Relaxed point defects in CaGa2O4 (Pnma)

Each is one defect in a periodic cell, named by the atoms that it adds and removes. Nearby atoms may have rearranged, and its site needn't be the most stable one. Unless it was free, the lattice is the bulk crystal's, which may come from another functional.

One Ca vacancy (Ca15Ga32O64, charge +2), relaxed in HSE06:
111
Lattice="-9.1143 -5.9678 0 9.1143 -5.9678 0 0 -5.9678 10.5643" pbc="T T T"
O 1.471 -9.717 0.099
O -7.644 -6.721 0.099
O 1.092 -6.732 0.234
O 1.092 -3.739 0.233
O 2.901 -9.782 0.382
O -6.214 -6.655 0.382
O 3.827 -6.724 0.768
O 3.827 -3.748 0.768
Ga -0.68 -6.742 1.113
Ga -0.68 -3.727 1.113
Ga -0.768 -9.74 1.207
Ga -3.876 -8.365 1.231
Ga 5.238 -8.074 1.231
Ga 8.346 -6.695 1.207
Ga 5.122 -5.236 1.196
Ga -3.783 -5.237 1.31
Ca 2.221 -5.235 1.644
O -2.664 -9.75 1.731
O -2.698 -6.779 1.686
O 6.45 -6.689 1.732
O -2.698 -3.693 1.686
Ca 2.174 -8.288 1.808
Ca -6.94 -8.149 1.809
O -0.264 -11.202 2.339
O -0.195 -8.243 2.296
O -0.239 -5.234 2.298
O -0.195 -2.225 2.296
O 4.32 -8.265 2.923
O -4.795 -8.175 2.922
O -4.7 -5.236 2.938
O 4.334 -5.236 3
O 1.884 -6.72 3.632
O 1.884 -3.749 3.632
O 1.887 -12.744 3.739
Ca -2.289 -11.202 3.723
O 1.888 -9.66 3.739
Ca -2.309 -8.209 3.715
Ca 6.805 -8.228 3.716
Ca -2.284 -5.234 3.751
Ga 0.73 -11.202 4.036
Ga 0.626 -5.234 4.132
Ga -5.277 -9.712 4.19
Ga 3.828 -9.735 4.161
Ga -8.512 -8.204 4.187
Ga 0.603 -8.233 4.187
Ga -5.287 -6.704 4.161
Ga 3.837 -6.727 4.189
O -0.734 -12.719 4.539
O -0.734 -9.685 4.539
O -0.714 -6.731 4.542
O -0.714 -3.738 4.542
O -3.469 -9.701 5.055
O 5.652 -9.714 5.068
O -3.462 -6.723 5.068
O 5.645 -6.736 5.055
O -5.592 -11.204 5.512
O 3.539 -11.204 5.497
O -5.577 -8.222 5.498
O 3.537 -8.217 5.498
O 0.744 -11.203 6.035
O 0.738 -14.191 6.107
O 0.738 -8.216 6.107
O 0.736 -5.235 6.069
Ga -3.793 -11.203 6.39
Ga 5.328 -11.203 6.418
Ga -3.786 -8.212 6.403
Ga 5.328 -8.226 6.403
Ga -0.586 -12.673 6.464
Ga -0.586 -9.734 6.463
Ga 8.53 -9.704 6.491
Ga -0.585 -6.735 6.491
Ca -6.769 -9.705 6.829
Ca 2.345 -6.734 6.829
Ca 2.358 -12.686 6.86
Ca 2.358 -9.721 6.86
O -1.858 -14.189 7.02
O -1.87 -11.204 7
O -1.858 -8.217 7.019
O -1.842 -5.235 7.018
O -4.257 -12.683 7.608
O 4.844 -12.701 7.618
O -4.257 -9.722 7.608
O 4.844 -9.705 7.618
O 0.247 -15.663 8.316
O 0.208 -12.665 8.298
O 0.207 -9.742 8.299
O 0.247 -6.743 8.316
O -6.427 -11.203 8.621
O 2.698 -14.128 8.744
O 2.699 -8.279 8.744
O 2.712 -11.203 8.878
Ca -2.213 -12.701 8.962
Ca -2.213 -9.705 8.962
Ca 6.94 -9.717 8.954
Ca -2.174 -6.721 8.954
Ga -5.233 -12.693 9.289
Ga -5.233 -9.714 9.29
Ga 0.809 -14.125 9.393
Ga 3.942 -12.693 9.387
Ga -8.252 -11.203 9.363
Ga 3.942 -9.714 9.387
Ga 0.809 -8.281 9.392
Ga 0.759 -11.204 9.468
O 5.363 -11.204 9.841
O -3.894 -14.062 9.926
O -3.894 -8.344 9.926
O -4.043 -11.203 10.04
O -0.845 -17.17 10.405
O -0.97 -14.282 10.382
O -1.106 -11.202 10.366
O -0.97 -8.122 10.382

One Ca vacancy (Ca15Ga32O64), loosely relaxed in HSE06:
111
Lattice="-9.1143 -5.9678 0 9.1143 -5.9678 0 0 -5.9678 10.5643" pbc="T T T"
O 1.502 -9.742 0.137
O 1.104 -6.723 0.239
O 1.06 -3.726 0.241
O 1.062 -0.803 0.159
O 2.931 -9.827 0.415
O -5.212 -6.805 0.736
O 3.817 -6.713 0.786
O 3.826 -3.733 0.755
Ga -0.694 -6.732 1.115
Ga 8.462 -6.694 1.124
Ga -0.742 -3.726 1.105
Ga -0.839 -9.726 1.205
Ga -3.968 -8.255 1.166
Ga 5.264 -8.083 1.23
Ga 5.127 -5.211 1.197
Ga -3.985 -5.391 1.255
Ca 2.215 -5.165 1.644
O -2.711 -9.706 1.734
Ca -6.892 -7.945 1.673
O -2.64 -6.767 1.704
O 6.455 -6.677 1.713
O -2.778 -3.732 1.682
Ca 2.18 -8.261 1.789
O -0.288 -11.18 2.33
O -0.197 -8.243 2.294
O -0.243 -5.223 2.294
O -0.239 -2.238 2.296
O 4.306 -8.247 2.936
O -4.779 -8.206 3.012
O -4.712 -5.225 3.005
O 4.323 -5.231 3.009
O 1.868 -6.71 3.621
O 1.873 -3.736 3.622
O 1.874 -12.728 3.716
Ca -2.301 -11.205 3.697
O 1.877 -9.65 3.732
Ca -2.349 -8.208 3.683
Ca 6.807 -8.221 3.688
Ca -2.326 -5.225 3.669
Ga 0.71 -11.188 4.024
Ga -8.504 -8.216 4.139
Ga 0.605 -5.227 4.122
Ga -5.293 -9.696 4.186
Ga 3.816 -9.728 4.169
Ga 0.585 -8.224 4.176
Ga -5.301 -6.71 4.172
Ga 3.817 -6.719 4.191
O -0.734 -12.712 4.529
O -0.749 -9.681 4.54
O -0.734 -6.725 4.535
O -0.73 -3.743 4.534
O 5.639 -6.734 5.049
O -3.477 -9.713 5.064
O 5.646 -9.7 5.058
O -3.468 -6.718 5.072
O -5.609 -11.207 5.526
O 3.517 -11.201 5.519
O -5.6 -8.219 5.536
O 3.521 -8.205 5.514
O 0.744 -11.196 6.033
O 0.743 -14.196 6.083
O 0.741 -8.21 6.095
O 0.745 -5.234 6.06
Ga -0.576 -12.676 6.446
Ga -3.799 -11.204 6.389
Ga 5.324 -11.204 6.399
Ga -3.797 -8.211 6.398
Ga 5.325 -8.223 6.4
Ga -0.588 -9.723 6.466
Ga 8.542 -9.709 6.48
Ga -0.593 -6.729 6.482
Ca 2.354 -12.686 6.88
Ca -6.776 -9.715 6.869
Ca 2.352 -9.709 6.897
Ca 2.351 -6.735 6.897
O -1.842 -14.19 7.005
O -1.863 -11.206 6.996
O -1.869 -8.222 7.011
O -1.848 -5.227 7.004
O -4.261 -12.685 7.604
O 4.837 -12.7 7.613
O -4.295 -9.713 7.583
O 4.814 -9.719 7.572
O 0.292 -15.69 8.321
O 0.23 -12.671 8.286
O 0.237 -9.718 8.293
O 0.207 -6.74 8.281
O -6.412 -11.266 8.733
O 2.694 -14.139 8.762
Ca -2.194 -12.705 8.946
O 2.712 -11.195 8.875
Ca 6.955 -9.724 8.941
O 2.724 -8.228 8.852
Ca -2.237 -9.716 8.971
Ca -2.195 -6.723 8.96
Ga -5.206 -9.724 9.303
Ga 0.814 -14.138 9.402
Ga -5.16 -12.704 9.389
Ga 3.943 -12.688 9.406
Ga 3.995 -9.704 9.38
Ga -8.271 -11.269 9.462
Ga 0.759 -11.187 9.477
Ga 0.746 -8.236 9.464
O -3.733 -14.217 9.787
O 5.34 -11.219 9.828
O -3.917 -11.101 9.917
O -3.927 -8.305 9.909
O -1.08 -11.218 10.342
O -0.956 -17.092 10.381
O -0.932 -14.271 10.371
O -1.122 -8.216 10.353

One Ca vacancy (Ca15Ga32O64, charge -2), loosely relaxed in HSE06:
111
Lattice="-9.1143 -5.9678 0 9.1143 -5.9678 0 0 -5.9678 10.5643" pbc="T T T"
O 1.039 -9.667 0.171
O 1.072 -6.727 0.236
O 1.072 -3.721 0.235
O 1.039 -0.78 0.17
O 3.873 -9.657 0.73
O -5.24 -6.76 0.728
O 3.81 -6.725 0.759
O 3.81 -3.722 0.758
Ga -0.714 -9.715 1.099
Ga -0.751 -6.725 1.1
Ga 8.401 -6.697 1.099
Ga -0.751 -3.723 1.1
Ga -3.954 -8.209 1.16
Ga 5.159 -8.209 1.158
Ga -4.141 -5.224 1.206
Ga 5.141 -5.224 1.177
Ca 2.211 -8.456 1.65
Ca 2.209 -5.224 1.629
O -2.702 -9.7 1.69
Ca -6.905 -7.96 1.651
O -2.687 -6.722 1.703
O 6.412 -6.716 1.69
O -2.685 -3.722 1.705
O -0.335 -11.19 2.31
O -0.237 -8.217 2.287
O -0.238 -5.224 2.283
O -0.238 -2.229 2.286
O -4.797 -8.201 3.003
O 4.319 -8.213 3.003
O 4.31 -5.223 2.997
O -4.713 -5.224 3.056
Ca -2.321 -11.191 3.645
Ca -2.345 -8.206 3.63
Ca 6.769 -8.208 3.632
O 1.861 -6.713 3.595
Ca -2.355 -5.223 3.609
O 1.86 -3.735 3.595
O 1.86 -12.724 3.7
O 1.862 -9.656 3.701
Ga 0.675 -11.189 3.991
Ga -8.524 -8.211 4.114
Ga 0.59 -8.203 4.116
Ga 0.59 -5.224 4.099
Ga -5.315 -9.692 4.172
Ga 3.802 -9.712 4.164
Ga -5.314 -6.703 4.165
Ga 3.8 -6.724 4.172
O -0.749 -12.699 4.518
O -0.75 -9.682 4.519
O -0.747 -6.713 4.524
O -0.746 -3.735 4.524
O -3.486 -9.701 5.039
O 5.629 -6.712 5.041
O 5.638 -9.693 5.054
O -3.477 -6.722 5.054
O -5.63 -11.192 5.514
O 3.495 -11.191 5.527
O -5.622 -8.216 5.528
O 3.492 -8.199 5.528
O 0.74 -11.191 6.009
O 0.749 -5.224 6.035
O 0.741 -14.185 6.057
O 0.743 -8.198 6.058
Ga -0.583 -12.674 6.44
Ga -3.811 -11.19 6.37
Ga 5.31 -11.191 6.375
Ga -0.583 -9.709 6.439
Ga -3.808 -8.204 6.379
Ga 5.307 -8.212 6.378
Ga 8.531 -9.701 6.469
Ga -0.582 -6.716 6.469
Ca 2.343 -12.684 6.9
Ca -6.772 -9.702 6.924
Ca 2.343 -9.7 6.902
Ca 2.343 -6.713 6.925
O -1.863 -14.172 6.978
O -1.863 -11.192 6.971
O -1.863 -8.211 6.979
O -1.863 -5.225 6.974
O -4.306 -12.681 7.558
O 4.801 -12.677 7.563
O -4.306 -9.701 7.56
O 4.801 -9.706 7.563
O 0.24 -15.679 8.268
O 0.243 -12.677 8.267
O 0.243 -9.708 8.268
O 0.24 -6.704 8.268
O 2.704 -14.175 8.844
O -6.399 -11.191 8.835
O 2.704 -8.208 8.846
Ca -2.213 -12.682 8.93
O 2.696 -11.193 8.863
Ca -2.212 -9.701 8.931
Ca 6.922 -9.703 8.934
Ca -2.192 -6.712 8.934
Ga -5.136 -12.678 9.383
Ga 3.971 -12.69 9.387
Ga -5.136 -9.704 9.386
Ga 3.971 -9.694 9.385
Ga 0.74 -14.176 9.458
Ga -8.3 -11.191 9.544
Ga 0.751 -11.192 9.473
Ga 0.739 -8.208 9.458
O -3.795 -14.199 9.77
O -3.81 -11.192 9.797
O 5.301 -11.191 9.798
O -3.792 -8.184 9.769
O -1.092 -14.161 10.324
O -1.064 -11.192 10.324
O 8.035 -11.191 10.334
O -1.091 -8.22 10.326

One Ca vacancy (Ca15Ga32O64, charge -1, atomic moments summing to 0.9 μB), relaxed in HSE06:
111
Lattice="-9.1143 -5.9678 0 9.1143 -5.9678 0 0 -5.9678 10.5643" pbc="T T T"
O 1.062 -9.651 0.171
O -8.075 -6.729 0.157
O 1.079 -6.726 0.224
O 1.071 -3.714 0.231
O 3.788 -9.651 0.707
O -5.238 -6.757 0.716
O 3.829 -3.71 0.749
O 3.807 -6.718 0.751
Ga -0.717 -6.722 1.129
Ga 8.401 -6.711 1.099
Ga -0.757 -3.723 1.096
Ga -0.81 -9.751 1.186
Ga -3.951 -8.196 1.164
Ga 5.151 -8.202 1.153
Ga -4.203 -5.2 1.191
Ga 5.136 -5.233 1.181
Ca -6.905 -7.954 1.645
Ca 2.218 -5.19 1.626
O -2.705 -9.712 1.715
Ca 2.217 -8.349 1.702
O -2.641 -6.775 1.687
O 6.415 -6.714 1.68
O -2.707 -3.712 1.682
O -0.315 -11.206 2.32
O -0.216 -8.236 2.284
O -0.233 -5.216 2.28
O -0.233 -2.233 2.276
O -4.796 -8.194 2.998
O 4.308 -8.213 2.994
O -4.715 -5.222 3.034
O 4.307 -5.223 2.994
Ca 6.764 -8.212 3.63
O 1.86 -6.712 3.588
Ca -2.359 -5.226 3.587
O 1.863 -3.731 3.597
O 1.864 -12.722 3.692
Ca -2.319 -11.202 3.673
O 1.864 -9.657 3.69
Ca -2.353 -8.203 3.655
Ga 0.697 -11.191 3.999
Ga -8.526 -8.213 4.114
Ga 0.587 -8.21 4.127
Ga 0.595 -5.222 4.101
Ga -5.309 -9.689 4.165
Ga 3.804 -9.709 4.166
Ga -5.307 -6.701 4.161
Ga 3.804 -6.719 4.174
O -0.755 -12.718 4.513
O -0.756 -9.675 4.516
O -0.743 -6.712 4.512
O -0.744 -3.737 4.512
O -3.491 -9.704 5.043
O 5.636 -9.694 5.049
O 5.628 -6.718 5.045
O -3.478 -6.714 5.052
O -5.627 -11.197 5.512
O 3.498 -11.186 5.511
O -5.616 -8.212 5.519
O 3.496 -8.198 5.525
O 0.736 -11.19 6.004
O 0.744 -5.224 6.035
O 0.74 -14.189 6.06
O 0.738 -8.197 6.058
Ga -0.589 -12.672 6.421
Ga -3.815 -11.191 6.369
Ga 5.315 -11.189 6.365
Ga -0.584 -9.712 6.434
Ga -3.81 -8.203 6.376
Ga 5.309 -8.211 6.375
Ga 8.533 -9.701 6.451
Ga -0.596 -6.717 6.45
Ca 2.349 -12.674 6.865
Ca -6.766 -9.705 6.891
Ca 2.344 -9.699 6.894
Ca 2.342 -6.716 6.905
O -1.854 -14.175 6.99
O -1.864 -11.194 6.97
O -1.867 -8.212 6.977
O -1.856 -5.221 6.978
O -4.299 -12.68 7.566
O 4.805 -12.674 7.558
O -4.311 -9.701 7.556
O 4.808 -9.703 7.56
O 0.269 -15.677 8.274
O 0.236 -12.657 8.258
O 0.248 -9.701 8.267
O 0.223 -6.721 8.252
O 2.699 -14.16 8.818
O -6.42 -11.184 8.835
O 2.718 -8.203 8.848
Ca -2.207 -12.679 8.928
O 2.697 -11.187 8.859
Ca -2.211 -9.706 8.929
Ca 6.923 -9.726 8.905
Ca -2.203 -6.72 8.932
Ga 0.797 -14.115 9.368
Ga -5.136 -12.674 9.368
Ga 3.973 -12.671 9.375
Ga -5.136 -9.7 9.357
Ga 3.987 -9.691 9.38
Ga -8.338 -11.238 9.46
Ga 0.756 -11.171 9.473
Ga 0.745 -8.212 9.459
O -3.744 -14.198 9.779
O -3.825 -11.178 9.802
O 5.312 -11.193 9.801
O -3.812 -8.192 9.771
O -0.965 -14.286 10.341
O -1.059 -11.216 10.321
O 8.063 -11.175 10.345
O -1.094 -8.222 10.321

One Ca vacancy (Ca15Ga32O64, charge +4), loosely relaxed in HSE06:
111
Lattice="-9.1143 -5.9678 0 9.1143 -5.9678 0 0 -5.9678 10.5643" pbc="T T T"
O 1.132 -9.62 0.116
O 1.031 -6.654 0.191
O 1.052 -3.762 0.184
O -7.635 -6.493 0.312
O -6.283 -6.327 0.607
O 3.811 -6.758 0.749
O 3.807 -3.725 0.749
Ga -3.211 -5.215 0.945
Ga -0.625 -9.722 1.103
Ga -0.675 -6.761 1.137
Ga -0.658 -3.688 1.136
Ga 8.313 -6.663 1.206
Ga 5.134 -5.205 1.183
Ga -3.858 -8.345 1.253
Ga 5.238 -8.065 1.257
Ca 2.223 -5.282 1.647
O -6.054 -5.092 1.552
O -2.658 -9.738 1.68
Ca 2.179 -8.431 1.682
O 6.427 -6.681 1.729
Ca -6.949 -8.218 1.77
O -2.648 -6.784 1.778
O -2.662 -3.636 1.771
O -0.272 -11.18 2.312
O -0.155 -8.229 2.277
O -4.934 -5.392 2.267
O -0.225 -5.215 2.288
O -0.174 -2.197 2.274
O 4.268 -8.315 2.907
O -4.827 -8.168 2.911
O 4.32 -5.23 2.967
O 1.893 -6.721 3.601
O 1.88 -3.738 3.615
O 1.887 -12.738 3.69
Ca -2.283 -11.172 3.668
O 1.898 -9.65 3.71
Ca -2.277 -8.21 3.682
Ca 6.806 -8.198 3.721
Ca -2.237 -5.219 3.74
Ga 0.716 -11.192 4.002
Ga 0.641 -5.223 4.119
Ga -5.282 -9.715 4.161
Ga -8.518 -8.185 4.166
Ga 0.619 -8.201 4.152
Ga -5.361 -6.789 4.198
Ga 3.81 -6.686 4.163
Ga 3.746 -9.597 4.278
O -0.728 -12.688 4.506
O -0.707 -9.671 4.502
O -0.706 -6.718 4.527
O -0.718 -3.712 4.529
O -3.473 -9.675 5.008
O 5.595 -9.72 5.007
O -3.516 -6.682 4.974
O 5.618 -6.722 5.014
O 3.526 -11.187 5.395
O -5.603 -11.178 5.496
O -5.593 -8.224 5.506
O 3.513 -8.167 5.536
O 0.768 -11.185 6.019
O 0.734 -14.152 6.086
O 0.745 -8.2 6.103
O 0.727 -5.226 6.056
Ga -3.78 -11.18 6.321
Ga -3.776 -8.188 6.348
Ga -0.567 -12.644 6.42
Ga 5.319 -11.186 6.386
Ga -0.572 -9.721 6.4
Ga 5.328 -8.187 6.39
Ga 8.501 -9.68 6.466
Ga -0.576 -6.712 6.473
Ca -6.817 -9.689 6.802
Ca 2.323 -6.689 6.849
Ca 2.354 -12.679 6.871
Ca 2.343 -9.698 6.884
O -1.883 -14.165 6.972
O -1.859 -11.181 6.952
O -1.849 -8.182 6.982
O -1.873 -5.223 6.976
O -4.219 -9.693 7.533
O 4.826 -12.691 7.583
O -4.262 -12.646 7.565
O 4.809 -9.663 7.604
O 0.184 -15.631 8.256
O 0.205 -12.64 8.296
O 0.196 -9.756 8.286
O 0.289 -6.694 8.347
O -6.428 -11.13 8.711
O 2.722 -14.155 8.833
O 2.727 -11.176 8.835
Ca -2.182 -12.696 8.863
Ca -2.175 -9.662 8.853
O 2.676 -8.179 8.87
Ca -2.18 -6.686 8.933
Ca 6.92 -9.701 8.959
Ga -5.192 -12.624 9.227
Ga -5.168 -9.667 9.151
Ga 0.737 -8.274 9.348
Ga 0.717 -14.147 9.434
Ga 3.955 -12.668 9.384
Ga 0.868 -11.204 9.413
Ga -8.308 -11.078 9.412
Ga 3.941 -9.678 9.394
O 5.323 -11.195 9.822
O -4.13 -11.135 9.936
O -3.961 -13.938 9.971
O -3.905 -8.404 9.959
O -1.105 -14.169 10.35
O 8.167 -11.242 10.362
O -0.952 -8.104 10.364
O -1.442 -11.154 10.508

One Ca vacancy (Ca15Ga32O64, charge +1, atomic moments summing to 0.9 μB), loosely relaxed in HSE06:
111
Lattice="-9.1143 -5.9678 0 9.1143 -5.9678 0 0 -5.9678 10.5643" pbc="T T T"
O -8.063 -6.733 0.149
O 1.129 -9.661 0.157
O 1.084 -6.703 0.212
O 1.056 -3.71 0.208
O -5.185 -6.739 0.684
O 3.804 -3.703 0.742
O 3.801 -6.745 0.77
Ga -3.602 -5.296 0.958
Ga -0.673 -9.708 1.094
Ga -0.674 -6.727 1.095
Ga 8.44 -6.672 1.1
Ga -0.702 -3.696 1.089
Ga -3.951 -8.266 1.181
Ga 5.139 -5.185 1.179
Ga 5.248 -8.064 1.25
Ca -6.906 -7.943 1.639
Ca 2.207 -5.2 1.618
O -2.704 -9.678 1.689
Ca 2.185 -8.422 1.69
O -2.648 -6.716 1.709
O 6.435 -6.675 1.707
O -2.735 -3.731 1.677
O -5.343 -4.875 1.765
O -0.299 -11.17 2.301
O -0.199 -8.211 2.273
O -0.245 -5.205 2.275
O -0.242 -2.217 2.273
O 4.283 -8.259 2.935
O -4.817 -8.161 2.985
O -4.835 -5.151 3.05
O 4.307 -5.214 2.966
Ca -2.296 -11.172 3.637
Ca -2.333 -8.196 3.642
O 1.867 -6.706 3.583
O 1.862 -3.717 3.598
O 1.859 -12.709 3.687
O 1.865 -9.638 3.713
Ca 6.796 -8.196 3.692
Ca -2.313 -5.206 3.681
Ga 0.678 -11.173 3.994
Ga -5.305 -9.692 4.143
Ga -8.526 -8.199 4.11
Ga 0.585 -8.189 4.129
Ga 3.793 -6.689 4.148
Ga 0.602 -5.212 4.09
Ga 3.735 -9.63 4.289
Ga -5.396 -6.768 4.253
O -0.748 -12.689 4.501
O -0.747 -9.66 4.503
O -0.748 -6.704 4.514
O -0.751 -3.721 4.52
O -3.491 -9.681 4.998
O 5.592 -9.693 5.041
O -3.527 -6.682 5.018
O 5.611 -6.715 5.007
O -5.624 -11.179 5.49
O 3.487 -11.191 5.538
O -5.627 -8.21 5.537
O 3.488 -8.166 5.531
O 0.723 -14.165 6.049
O 0.736 -11.179 6.009
O 0.727 -5.216 6.021
O 0.733 -8.185 6.06
Ga -3.795 -11.191 6.315
Ga -3.787 -8.186 6.345
Ga -0.577 -12.652 6.412
Ga 5.296 -11.189 6.408
Ga -0.583 -9.702 6.413
Ga 5.308 -8.198 6.391
Ga 8.503 -9.688 6.466
Ga -0.594 -6.704 6.463
Ca -6.836 -9.695 6.819
Ca 2.316 -12.674 6.926
O -1.866 -11.183 6.942
Ca 2.309 -9.689 6.927
Ca 2.317 -6.694 6.882
O -1.879 -14.164 6.964
O -1.873 -8.191 6.962
O -1.886 -5.216 6.97
O -4.257 -9.686 7.485
O -4.295 -12.66 7.55
O 4.824 -12.711 7.609
O 4.797 -9.694 7.578
O 0.228 -15.669 8.259
O 0.232 -12.666 8.271
O 0.222 -9.694 8.271
O 0.223 -6.688 8.261
O 2.704 -14.183 8.815
O -6.384 -11.167 8.814
O 2.699 -8.194 8.83
Ca -2.18 -12.69 8.869
O 2.689 -11.188 8.866
Ca -2.169 -9.677 8.882
Ca -2.197 -6.693 8.934
Ca 6.915 -9.698 8.95
Ga -5.143 -9.701 9.121
Ga -5.164 -12.695 9.307
Ga 0.736 -14.18 9.443
Ga 3.918 -12.676 9.408
Ga 3.952 -9.692 9.376
Ga 0.724 -8.182 9.442
Ga -8.31 -11.175 9.523
Ga 0.736 -11.18 9.462
O -3.861 -11.102 9.723
O -3.809 -14.148 9.794
O 5.292 -11.216 9.817
O -3.988 -8.404 9.954
O -1.072 -14.164 10.334
O -1.134 -11.187 10.346
O 8.053 -11.167 10.342
O -1.136 -8.2 10.33

O in place of one Ca atom (Ca15Ga32O65, charge +2), loosely relaxed in r2SCAN:
112
Lattice="-9.1143 -5.9678 0 9.1143 -5.9678 0 0 -5.9678 10.5643" pbc="T T T"
O 1.046 -0.787 0.14
O 1.097 -6.723 0.228
O 1.065 -3.709 0.235
O 1.254 -9.853 0.309
O 3.509 -9.839 0.686
O -5.23 -6.765 0.728
O 3.801 -6.718 0.794
O 3.795 -3.709 0.76
O 2.289 -10.488 1.07
Ga -0.716 -6.721 1.122
Ga 8.413 -6.696 1.123
Ga -0.761 -3.718 1.115
Ga -0.827 -9.731 1.185
Ga -3.979 -8.23 1.171
Ga 5.238 -8.086 1.234
Ga -4.001 -5.325 1.226
Ga 5.118 -5.197 1.198
O -2.716 -9.694 1.712
Ca -6.907 -7.953 1.678
O -2.654 -6.747 1.688
O 6.444 -6.672 1.706
Ca 2.202 -5.151 1.656
O -2.773 -3.723 1.672
Ca 2.189 -8.187 1.776
O -0.295 -11.184 2.319
O -0.212 -8.23 2.296
O -0.243 -5.211 2.296
O -0.246 -2.229 2.295
O -4.787 -8.193 3.002
O 4.313 -8.223 2.961
O -4.722 -5.226 3.012
O 4.318 -5.217 3.002
O 1.857 -6.694 3.619
Ca -2.346 -5.216 3.648
O 1.863 -3.72 3.62
O 1.861 -12.713 3.707
Ca -2.323 -11.193 3.679
O 1.866 -9.631 3.732
Ca -2.363 -8.199 3.656
Ca 6.786 -8.212 3.673
Ga 0.696 -11.182 4.009
Ga -8.516 -8.206 4.137
Ga 0.591 -5.207 4.123
Ga -5.309 -9.685 4.176
Ga 3.809 -9.719 4.159
Ga 0.567 -8.203 4.157
Ga -5.319 -6.697 4.159
Ga 3.807 -6.708 4.187
O -0.749 -12.699 4.525
O -0.762 -9.674 4.527
O -0.754 -6.714 4.526
O -0.746 -3.732 4.534
O -3.482 -9.699 5.055
O 5.638 -9.696 5.069
O -3.471 -6.705 5.08
O 5.635 -6.726 5.053
O -5.621 -11.191 5.513
O 3.502 -11.191 5.513
O -5.613 -8.206 5.522
O 3.503 -8.196 5.506
O 0.733 -11.181 6.017
O 0.726 -14.185 6.091
O 0.727 -8.192 6.085
O 0.724 -5.219 6.073
Ga -0.601 -12.663 6.442
Ga -3.801 -11.197 6.376
Ga 5.314 -11.196 6.408
Ga -3.801 -8.196 6.385
Ga 5.315 -8.214 6.402
Ga -0.602 -9.71 6.454
Ga 8.518 -9.693 6.483
Ga -0.618 -6.716 6.473
Ca 2.348 -12.674 6.885
Ca -6.78 -9.702 6.88
Ca 2.344 -9.697 6.891
Ca 2.351 -6.717 6.903
O -1.858 -14.179 7.009
O -1.875 -11.191 6.984
O -1.879 -8.21 7.002
O -1.862 -5.221 7.013
O -4.302 -12.678 7.583
O 4.797 -12.697 7.612
O -4.306 -9.698 7.553
O 4.796 -9.709 7.578
O 0.22 -12.631 8.262
O 0.228 -9.707 8.278
O 0.209 -6.745 8.266
O 0.291 -15.669 8.35
O -6.425 -11.212 8.817
O 2.7 -8.217 8.843
O 2.671 -14.181 8.854
Ca -2.212 -12.69 8.943
O 2.684 -11.192 8.87
Ca -2.215 -9.71 8.942
Ca 6.92 -9.719 8.944
Ca -2.235 -6.726 8.956
Ga -5.156 -9.735 9.267
Ga 0.763 -14.075 9.363
Ga -5.155 -12.702 9.374
Ga 3.926 -12.68 9.412
Ga -8.349 -11.273 9.419
Ga 3.964 -9.701 9.381
Ga 0.759 -8.239 9.445
Ga 0.763 -11.169 9.476
O -3.772 -14.199 9.787
O 5.297 -11.208 9.826
O -3.851 -11.145 9.843
O -3.915 -8.3 9.896
O -1.071 -11.203 10.349
O -0.941 -14.26 10.361
O 8.09 -11.163 10.358
O -1.112 -8.212 10.353
